Relaxed surfaces of CdGe11Te12 (P3m1)

Miller indices refer to the conventional cell with roughly a = 8.4 Å, c = 10.7 Å. A slab's termination, or an adsorbate's site, needn't be the most stable one. Unless it was free, the lattice is the bulk crystal's, which may come from another functional.

A (10-12) slab (3 Cd, 33 Ge and 36 Te atoms), relaxed in r2SCAN+D4 with the first 28 atoms held:
72
Lattice="8.3743 0 0 0 18.2588 0 0 0 27.2724" pbc="T T F"
Te 2.036 2.866 11.272
Te 6.339 2.866 11.272
Ge 2.096 12.202 11.595
Ge 6.278 12.202 11.595
Te 4.187 14.047 12.02
Te 0 14.015 12.052
Ge 4.187 5.178 12.341
Ge 0 5.176 12.358
Te 2.114 7.022 12.764
Te 6.261 7.022 12.764
Ge 2.119 16.381 13.108
Ge 6.255 16.381 13.108
Te 0 18.222 13.5
Te 4.187 18.164 13.536
Ge 0 9.318 13.8
Ge 4.187 9.352 13.84
Te 2.055 11.187 14.214
Te 6.319 11.187 14.214
Ge 2.083 2.282 14.554
Ge 6.291 2.282 14.554
Te 4.187 4.112 14.948
Te 0 4.114 14.987
Cd 0 13.496 15.28
Ge 4.187 13.536 15.284
Te 2.152 15.364 15.677
Te 6.223 15.364 15.677
Ge 2.091 6.441 16
Ge 6.283 6.441 16
Ge 2.061 17.866 7.35
Ge 6.313 17.866 7.35
Te 0 1.419 7.725
Te 4.187 1.301 7.88
Ge 4.187 10.908 8.145
Ge 0 10.909 8.164
Te 2.086 12.668 8.47
Te 6.288 12.668 8.47
Ge 2.075 4.049 8.812
Ge 6.3 4.049 8.812
Te 0 5.812 9.296
Te 4.187 5.785 9.268
Ge 4.187 14.993 9.442
Ge 0 14.998 9.496
Te 2.093 16.821 9.924
Te 6.281 16.821 9.924
Ge 2.107 8.051 10.232
Ge 6.267 8.051 10.232
Ge 0 1.103 10.653
Cd 4.187 1.017 10.783
Te 0 9.872 10.773
Te 4.187 9.898 10.75
Te 4.187 8.22 16.424
Te 0 8.243 16.553
Ge 0 17.75 16.582
Ge 4.187 17.729 16.69
Te 2.074 1.245 17.162
Te 6.3 1.245 17.162
Ge 2.072 10.659 17.47
Ge 6.302 10.659 17.47
Ge 4.187 3.639 17.729
Ge 0 3.674 17.788
Te 4.187 12.445 17.891
Te 0 12.388 17.951
Te 2.159 5.326 18.541
Te 6.215 5.326 18.541
Ge 2.09 14.953 18.518
Ge 6.284 14.953 18.518
Te 0 16.606 19.161
Te 4.187 16.604 19.225
Cd 4.187 8.104 19.333
Ge 0 7.871 19.365
Te 1.949 9.591 20.061
Te 6.425 9.591 20.061

A (10-11) slab (2 Cd, 22 Ge and 24 Te atoms), relaxed in r2SCAN+D4 with the first 24 atoms held:
48
Lattice="8.3743 0 0 4.1872 13.2511 0 0 0 23.7333" pbc="T T F"
Te 2.132 2.814 10.216
Te 6.243 2.814 10.216
Te 6.339 7.239 10.208
Te 10.41 7.239 10.208
Te 6.261 11.654 10.233
Te 10.488 11.654 10.233
Ge 4.187 0.913 10.447
Ge 8.374 5.384 10.444
Ge 4.187 9.774 10.447
Ge 8.374 0.958 10.474
Cd 4.187 5.345 10.454
Ge 8.374 9.778 10.464
Te 4.187 0.812 13.266
Te 8.374 0.793 13.306
Te 4.187 5.199 13.327
Te 8.374 5.241 13.274
Te 4.187 9.636 13.26
Te 8.374 9.65 13.297
Ge 2.119 3.375 13.516
Ge 6.255 3.375 13.516
Ge 6.291 7.779 13.497
Ge 10.457 7.779 13.497
Ge 6.283 12.181 13.478
Ge 10.466 12.181 13.478
Te 4.187 0.546 7.518
Te 8.374 0.579 7.484
Ge 2.077 3.142 7.481
Ge 6.298 3.142 7.481
Te 4.187 4.927 7.497
Te 8.374 4.962 7.51
Ge 6.297 7.607 7.491
Ge 10.452 7.607 7.491
Te 4.187 9.394 7.517
Te 8.374 9.433 7.523
Ge 6.266 12.015 7.507
Ge 10.482 12.015 7.507
Ge 4.187 1.207 16.065
Cd 8.374 1.291 16.115
Ge 8.374 5.618 16.06
Ge 4.187 5.662 16.15
Ge 4.187 10.002 16.056
Ge 8.374 10.078 16.102
Te 2.202 3.06 16.337
Te 6.173 3.06 16.337
Te 6.301 7.458 16.295
Te 10.447 7.458 16.295
Te 6.213 11.873 16.305
Te 10.536 11.873 16.305

A (11-22) slab (4 Cd, 44 Ge and 48 Te atoms), relaxed in r2SCAN+D4 with the first 36 atoms held:
96
Lattice="13.8969 0 0 0 14.5048 0 0 0 27.5335" pbc="T T F"
Te 13.858 6.01 11.363
Te 13.789 13.263 11.456
Ge 7.178 6.042 11.641
Ge 7.181 13.295 11.638
Te 4.122 0 11.954
Te 4.148 7.276 11.974
Cd 11.405 7.252 12.206
Ge 11.427 14.475 12.223
Te 8.371 8.439 12.491
Te 8.325 1.187 12.552
Ge 1.718 1.215 12.775
Ge 1.731 8.467 12.758
Te 12.567 2.417 13.084
Te 12.562 9.737 13.08
Ge 5.918 2.42 13.31
Ge 5.96 9.67 13.342
Te 2.899 10.867 13.629
Te 2.875 3.615 13.66
Ge 10.15 3.641 13.914
Ge 10.181 10.893 13.873
Te 7.082 4.835 14.189
Te 7.087 12.131 14.193
Ge 0.463 4.823 14.438
Ge 0.473 12.087 14.446
Te 11.335 13.263 14.705
Te 11.265 6.01 14.797
Ge 4.658 6.042 14.979
Ge 4.655 13.295 14.983
Te 1.625 0.023 15.315
Te 1.599 7.252 15.296
Cd 8.881 0 15.548
Ge 8.903 7.223 15.564
Te 5.848 1.187 15.833
Te 5.802 8.439 15.894
Ge 13.104 1.215 16.1
Ge 13.092 8.467 16.117
Ge 1.088 3.849 7.329
Ge 1.384 10.898 7.346
Te 12.937 12.256 7.499
Te 12.368 4.735 7.59
Ge 5.457 12.06 7.865
Ge 5.197 4.945 7.952
Te 2.906 13.061 8.038
Te 2.546 6.031 8.092
Ge 9.93 5.935 8.437
Ge 9.41 13.308 8.467
Te 6.577 7.133 8.64
Te 6.719 14.397 8.58
Cd 13.788 0.009 8.852
Ge 0.06 7.207 8.908
Te 10.741 1.024 9.154
Ge 4.326 1.16 9.484
Te 10.912 8.241 9.455
Ge 4.308 8.441 9.48
Te 1.219 2.368 9.638
Te 1.209 9.633 9.87
Ge 8.5 2.315 10.023
Ge 8.488 9.575 10.002
Ge 12.695 3.7 10.262
Te 5.386 3.59 10.361
Te 5.461 10.828 10.392
Ge 12.697 10.962 10.375
Te 9.648 4.725 10.908
Te 9.603 12.001 10.916
Ge 2.936 4.906 11.044
Ge 2.997 12.087 10.957
Te 10.014 2.495 16.512
Te 10.043 9.64 16.519
Ge 3.242 2.587 16.712
Ge 3.244 9.772 16.677
Te 0.34 3.592 17.048
Te 0.341 10.82 17.064
Ge 7.506 3.768 17.163
Ge 7.546 10.953 17.356
Te 4.489 4.914 17.527
Te 4.52 12.115 17.505
Ge 11.271 12.359 17.801
Ge 11.323 5.046 17.856
Ge 2.056 6.33 17.98
Ge 2.151 13.57 17.987
Te 8.654 6.101 18.099
Te 8.692 13.294 18.197
Ge 5.927 0.486 18.574
Te 12.887 0.07 18.681
Te 12.958 7.3 18.701
Cd 6.046 7.898 18.742
Te 3.294 1.268 19.14
Ge 9.869 1.624 19.184
Te 3.269 8.437 19.169
Ge 10.034 8.906 19.251
Ge 13.613 2.544 19.595
Ge 13.751 9.793 19.588
Te 7.272 2.593 19.662
Te 7.537 9.931 19.913
Te 11.384 11.024 20.233
Te 11.26 3.724 20.293

A (21-32) slab (5 Cd, 55 Ge and 60 Te atoms), relaxed in r2SCAN+D4 with the first 44 atoms held:
120
Lattice="13.8969 0 0 -3.804 19.7241 0 0 0 26.4812" pbc="T T F"
Te 3.853 1.584 11.112
Te 8.905 11.493 11.064
Ge 10.502 1.739 11.276
Ge 1.609 11.621 11.302
Te -0.802 10.139 11.51
Te 8.095 0.319 11.555
Ge 0.805 0.49 11.7
Ge 5.839 10.341 11.687
Te 3.421 8.933 11.918
Te 8.494 18.765 11.919
Cd 10.062 9.073 12.105
Ge 1.189 18.925 12.137
Te 7.608 7.589 12.326
Te -1.173 17.513 12.394
Ge 0.391 7.801 12.509
Ge 5.435 17.66 12.506
Te 11.856 6.41 12.716
Te 3.011 16.237 12.744
Ge 4.573 6.549 12.932
Ge 9.63 16.396 12.935
Te 2.148 5.098 13.158
Te 7.218 14.981 13.182
Ge 8.763 5.283 13.32
Ge -0.057 15.173 13.351
Te 6.381 3.895 13.521
Te -2.474 13.71 13.569
Ge 4.175 13.866 13.734
Ge 12.983 4.023 13.759
Te 10.572 2.542 13.967
Te 1.767 12.445 14.012
Ge 3.316 2.743 14.145
Ge 8.375 12.617 14.157
Te 0.898 1.335 14.375
Te 5.97 11.167 14.377
Cd 7.539 1.476 14.562
Ge -1.334 11.327 14.594
Te 1.281 19.715 14.784
Te 10.201 9.916 14.852
Ge 11.765 0.203 14.967
Ge 2.912 10.063 14.964
Te 0.488 8.639 15.201
Te 5.529 18.536 15.174
Ge 7.107 8.799 15.392
Ge -1.754 18.675 15.39
Ge 10.303 14.037 7.34
Te 2.495 3.234 7.438
Te 7.209 1.776 7.496
Te 7.811 13.058 7.481
Ge 9.545 3.043 7.804
Te -1.926 11.735 7.813
Ge 0.525 12.897 7.835
Cd 5.183 3.635 7.87
Ge 13.444 1.806 8.164
Ge 4.658 11.613 8.201
Te 10.937 0.635 8.331
Te 2.125 10.554 8.268
Ge 3.489 0.86 8.38
Ge 8.711 10.676 8.439
Te -2.691 19.281 8.482
Te 6.272 9.347 8.596
Ge -0.951 9.242 8.943
Ge 4.037 19.057 8.982
Te 1.576 17.679 9.086
Te 10.579 7.98 9.28
Ge 3.134 8.099 9.32
Ge 8.185 17.902 9.336
Te 0.821 6.709 9.479
Te 5.849 16.576 9.481
Cd -1.316 16.944 9.646
Ge 7.441 6.976 9.686
Te 10.278 15.244 9.813
Te 5.135 5.53 9.964
Ge 11.744 5.646 10.077
Ge 2.864 15.476 10.096
Ge 2.059 4.296 10.204
Te 9.315 4.134 10.333
Ge 7.139 14.147 10.274
Te 0.464 14.004 10.374
Te -0.304 2.837 10.699
Te 4.749 12.699 10.702
Ge 11.333 12.846 10.845
Ge 6.3 3.05 10.921
Te 9.718 17.312 15.622
Te 4.691 7.424 15.655
Ge 11.33 7.411 15.822
Ge 2.56 17.386 15.885
Ge 1.716 6.149 16.056
Te 8.916 6.069 16.056
Ge 6.984 15.722 16.247
Te 0.173 15.939 16.159
Te -0.734 4.817 16.38
Te 4.391 14.599 16.406
Ge 10.987 14.552 16.645
Ge 10.153 3.368 16.674
Ge 6.035 4.573 16.666
Cd 1.236 13.285 16.805
Te 3.57 3.345 16.869
Te 8.51 13.337 16.864
Ge 0.341 2.316 17.004
Ge 5.419 12.154 17
Te -1.326 12.166 17.25
Te 7.755 2.328 17.363
Ge 4.799 0.816 17.463
Te 11.908 1.101 17.575
Ge 10.111 10.372 17.633
Te 2.978 11.098 17.589
Ge 5.332 18.974 17.933
Ge 0.292 9.185 17.957
Te -1.464 19.406 18.048
Te 7.454 9.429 18.053
Ge 4.327 7.933 18.38
Te 11.637 8.147 18.423
Ge 9.378 17.841 18.363
Te 2.85 18.047 18.454
Ge 8.261 6.93 18.7
Ge -0.535 16.915 18.734
Te 1.817 6.955 18.761
Te 6.927 16.772 18.8
Te 5.872 5.735 19.169
Te -2.9 15.67 19.181

A (21-33) slab (5 Cd, 55 Ge and 60 Te atoms), relaxed in r2SCAN+D4 with the first 44 atoms held:
120
Lattice="13.8969 0 0 -2.5232 22.0123 0 0 0 25.1663" pbc="T T F"
Te 10.45 9.163 10.621
Te 9.226 20.158 10.626
Ge 3.857 9.174 10.891
Ge 2.611 20.221 10.864
Te 0.756 10.426 11.032
Te -0.483 21.493 10.992
Ge 8.045 10.488 11.248
Ge 6.801 21.488 11.248
Te 6.289 0.677 11.326
Te 4.998 11.724 11.371
Ge 13.506 0.751 11.596
Ge 12.245 11.761 11.594
Te 10.476 2.02 11.738
Te 9.202 12.994 11.759
Cd 3.835 2.033 11.971
Ge 2.58 13.059 12.005
Te 0.802 3.249 12.073
Te -0.488 14.281 12.096
Ge 8.058 3.317 12.332
Ge 6.79 14.306 12.343
Te 4.992 4.621 12.458
Te 3.696 15.535 12.519
Ge 12.287 4.594 12.726
Ge 10.985 15.594 12.693
Te 9.226 5.821 12.828
Te 7.927 16.838 12.823
Ge 2.611 5.884 13.066
Ge 1.334 16.85 13.093
Te -0.483 7.157 13.194
Te -1.767 18.102 13.234
Ge 5.522 18.164 13.45
Ge 6.801 7.151 13.45
Te 3.766 8.352 13.528
Te 2.474 19.399 13.573
Ge 10.982 8.426 13.798
Ge 9.722 19.436 13.796
Te 7.952 9.696 13.939
Te 6.679 20.67 13.961
Cd 1.312 9.708 14.173
Ge 0.057 20.735 14.207
Te 12.176 10.924 14.275
Te 10.886 21.956 14.298
Ge 5.535 10.993 14.534
Ge 4.267 21.982 14.545
Ge 2.026 7.496 7.279
Te -0.495 8.7 7.436
Ge 0.718 18.686 7.379
Te -1.904 19.596 7.406
Te 3.28 9.832 7.529
Ge 4.762 19.968 7.693
Te 2.101 20.992 7.759
Te 7.799 11.301 7.91
Ge 9.6 21.029 8.036
Cd 5.92 9.316 8.063
Ge 10.456 10.141 8.054
Te 8.758 0.156 8.203
Ge 0.512 11.12 8.333
Ge 2.165 0.392 8.436
Te 11.833 12.384 8.508
Te 13.109 1.462 8.58
Ge 5.425 12.613 8.742
Ge 6.488 1.598 8.751
Te 3.38 2.784 9.051
Ge 10.701 2.824 9.12
Te 6.56 15.019 9.091
Te 7.634 4.062 9.243
Ge 9.295 13.932 9.17
Te 2.309 13.99 9.172
Ge 1.016 4.073 9.446
Ge -0.213 15.091 9.485
Te 11.801 5.298 9.614
Cd 4.007 16.228 9.637
Te 10.535 16.324 9.644
Ge 5.292 5.309 9.735
Te 2.099 6.615 9.95
Te 0.807 17.646 9.969
Ge 9.473 6.533 10.096
Ge -0.343 7.951 10.126
Ge 8.212 17.543 10.103
Ge -1.65 19 10.126
Te 4.92 18.872 10.205
Te 6.29 7.812 10.397
Te 3.671 1.222 14.802
Ge 10.958 1.326 14.891
Te 2.37 12.272 14.899
Ge 9.662 12.295 14.957
Te 6.61 13.519 15.041
Te 7.851 2.51 15.051
Ge 1.196 2.623 15.217
Ge 5.508 3.973 15.204
Ge 4.176 14.944 15.244
Te 12.039 3.872 15.445
Ge -0.057 13.615 15.351
Te 10.737 14.79 15.457
Ge 9.587 5.268 15.597
Ge 8.426 16.218 15.6
Te 2.334 5.072 15.752
Ge -0.097 6.411 15.839
Te 1.056 16.082 15.873
Te 5.319 17.339 16.043
Cd -1.459 17.493 15.995
Te 6.55 6.324 16.078
Ge 4.076 7.914 16.329
Ge 2.949 18.856 16.338
Te 10.7 7.609 16.429
Te 9.689 18.476 16.477
Ge 8.356 9.149 16.702
Ge 6.847 20.256 16.756
Te -0.088 20.031 16.894
Te 1.063 8.831 16.971
Te 5.191 10.204 17.139
Ge 12.295 10.514 17.077
Ge 10.86 21.507 17.076
Te 4.175 21.162 17.176
Ge 3.219 0.547 17.508
Te 10.738 0.485 17.497
Ge 2.259 11.277 17.463
Te 9.562 11.422 17.524
Te 0.799 1.784 17.835
Te -0.322 12.714 17.923

A (11-20) slab (3 Cd, 33 Ge and 36 Te atoms), relaxed in r2SCAN+D4 with the first 36 atoms held:
72
Lattice="11.0903 0 0 0 14.5048 0 0 0 26.9463" pbc="T T F"
Te 8.88 1.187 11.341
Te 1.489 6.01 11.322
Ge 3.742 1.215 11.39
Ge 0.066 3.641 11.354
Te 5.198 3.615 11.4
Ge 7.416 6.042 11.377
Te 8.88 8.439 11.418
Ge 3.742 8.467 11.369
Ge 0.066 10.893 11.405
Te 5.198 10.867 11.36
Te 1.489 13.263 11.438
Ge 7.416 13.295 11.382
Te 5.198 0.023 13.473
Te 1.496 2.417 13.473
Ge 7.469 2.417 13.473
Ge 3.742 4.823 13.473
Te 8.88 4.879 13.473
Cd 0.039 7.252 13.473
Te 5.166 7.252 13.473
Te 1.489 9.737 13.473
Ge 7.416 9.673 13.473
Ge 3.755 12.087 13.473
Te 8.874 12.087 13.473
Ge 0.066 14.475 13.473
Te 5.198 3.615 15.547
Te 8.88 8.439 15.529
Ge 0.066 10.893 15.541
Te 1.489 13.263 15.509
Ge 3.742 1.215 15.556
Te 8.88 1.187 15.605
Ge 0.066 3.641 15.593
Te 1.489 6.01 15.625
Ge 7.416 6.042 15.569
Ge 3.742 8.467 15.577
Te 5.198 10.867 15.587
Ge 7.416 13.295 15.564
Te 1.461 6.037 7.273
Te 5.178 10.821 7.292
Te 9.101 0.92 7.428
Ge 10.96 3.861 7.586
Ge 3.489 8.708 7.592
Ge 7.215 13.474 7.559
Te 5.206 0.038 9.183
Ge 7.565 2.405 9.237
Te 8.905 4.833 9.192
Te 1.465 9.729 9.2
Ge 3.834 12.163 9.244
Te 1.525 2.488 9.311
Ge 3.284 5.08 9.343
Te 5.048 7.236 9.296
Ge 0.088 7.32 9.26
Te 8.709 12.003 9.282
Ge 6.977 9.883 9.378
Cd 10.967 0.175 9.482
Cd 10.967 0.175 17.465
Te 1.525 2.488 17.635
Ge 3.284 5.08 17.603
Ge 6.977 9.883 17.568
Ge 7.565 2.405 17.71
Te 5.048 7.236 17.65
Ge 0.088 7.32 17.686
Te 1.465 9.729 17.746
Te 8.709 12.003 17.664
Ge 3.834 12.163 17.702
Te 5.206 0.038 17.763
Te 8.905 4.833 17.754
Ge 10.96 3.861 19.36
Ge 3.489 8.708 19.354
Ge 7.215 13.474 19.387
Te 9.101 0.92 19.518
Te 1.461 6.037 19.674
Te 5.178 10.821 19.655

A (21-32) slab (5 Cd, 55 Ge and 60 Te atoms), relaxed in r2SCAN+D4 with the first 44 atoms held:
120
Lattice="13.8969 0 0 -3.804 19.7241 0 0 0 26.5021" pbc="T T F"
Te 0.488 8.639 11.114
Te 5.529 18.536 11.087
Ge 7.107 8.799 11.306
Ge -1.754 18.675 11.303
Te 9.717 17.224 11.529
Te 4.695 7.384 11.553
Ge 11.317 7.575 11.721
Ge 2.435 17.409 11.691
Te 8.899 6.113 11.94
Te 0.054 16.021 11.892
Ge 1.651 6.268 12.105
Ge 6.656 16.15 12.13
Te 4.245 14.668 12.338
Te -0.756 4.847 12.383
Ge 5.852 5.019 12.528
Ge 10.885 14.87 12.516
Te 3.447 3.569 12.748
Te 8.468 13.462 12.746
Cd 1.211 13.602 12.933
Ge 10.04 3.729 12.965
Te 7.678 2.318 13.223
Te -1.242 12.117 13.155
Ge 0.388 2.465 13.335
Ge 5.438 12.329 13.337
Te 3.006 10.939 13.545
Te 11.861 1.042 13.572
Ge 4.584 1.201 13.763
Ge 9.619 11.078 13.761
Te 7.194 9.626 13.987
Te -1.632 19.51 14.01
Ge -0.088 9.812 14.148
Ge 4.99 19.702 14.179
Te 11.428 8.424 14.349
Te 2.572 18.239 14.398
Ge 4.133 8.552 14.587
Ge 9.221 18.394 14.562
Te 1.721 7.07 14.796
Te 6.814 16.974 14.841
Ge 8.362 7.272 14.973
Ge -0.476 17.146 14.985
Te 5.945 5.864 15.203
Te -2.88 15.696 15.205
Cd 12.585 6.005 15.39
Ge 3.713 15.856 15.423
Ge 10.811 1.496 7.443
Ge 1.852 11.34 7.405
Te -0.538 10.191 7.463
Te 8.308 0.522 7.722
Ge 5.936 10.194 7.837
Ge 0.918 0.267 7.87
Te 3.489 9.065 7.858
Te 8.574 18.851 7.865
Te 7.407 7.78 8.063
Te 12.043 6.363 8.308
Te -1.293 17.647 8.303
Ge 1.258 18.684 8.254
Ge 0.45 7.867 8.445
Ge 5.356 17.726 8.484
Cd 10.072 8.314 8.58
Te 2.905 16.424 8.607
Ge 4.501 6.436 8.979
Ge 9.516 16.265 8.977
Te 7.155 14.991 9.132
Te 2.12 5.156 9.207
Ge 8.485 5.406 9.261
Ge -0.275 15.192 9.308
Te 6.219 4.059 9.493
Te -2.565 13.798 9.503
Ge 13 4.135 9.722
Ge 4.066 14.027 9.69
Te 10.658 2.633 9.939
Te 1.745 12.519 9.999
Ge 3.293 2.863 10.1
Ge 8.345 12.732 10.101
Cd 7.515 1.566 10.349
Te 0.883 1.379 10.406
Te 5.959 11.204 10.411
Ge -1.283 11.416 10.398
Te 10.253 9.98 10.79
Ge 2.903 10.056 10.816
Te 1.294 19.721 10.758
Ge 11.79 0.187 10.853
Te 10.143 4.51 15.651
Te 1.322 14.485 15.72
Ge 2.904 4.669 15.856
Ge 7.953 14.63 15.895
Te 0.445 3.414 16.058
Te 5.567 13.165 16.117
Ge 7.172 3.419 16.222
Ge -1.544 13.04 16.289
Te 4.751 2.034 16.406
Te 9.826 11.822 16.429
Ge 11.374 2.059 16.599
Ge 2.451 11.877 16.582
Ge 1.832 0.53 16.721
Ge 6.799 10.407 16.695
Te 0.068 10.547 16.836
Te 9.03 0.66 16.894
Ge 10.879 9.378 17.011
Ge 2.032 19.267 17.006
Te 4.378 9.335 17.209
Te 9.517 19.155 17.212
Ge 1.621 7.641 17.588
Te 8.524 8.123 17.578
Cd 6.356 17.777 17.634
Te -0.324 18.041 17.597
Ge 5.658 6.542 17.918
Ge 10.677 16.466 17.879
Te 3.825 16.557 18.089
Te -0.853 6.661 18.206
Ge 9.763 5.222 18.38
Te 3.2 5.448 18.466
Ge 0.877 14.963 18.484
Te 8.127 15.622 18.462
Ge 4.823 14.087 18.721
Ge -0.087 4.124 18.781
Te 7.288 4.236 18.833
Te -1.612 13.976 18.825
Te 11.377 3.007 19.193
Te 2.5 12.778 19.186
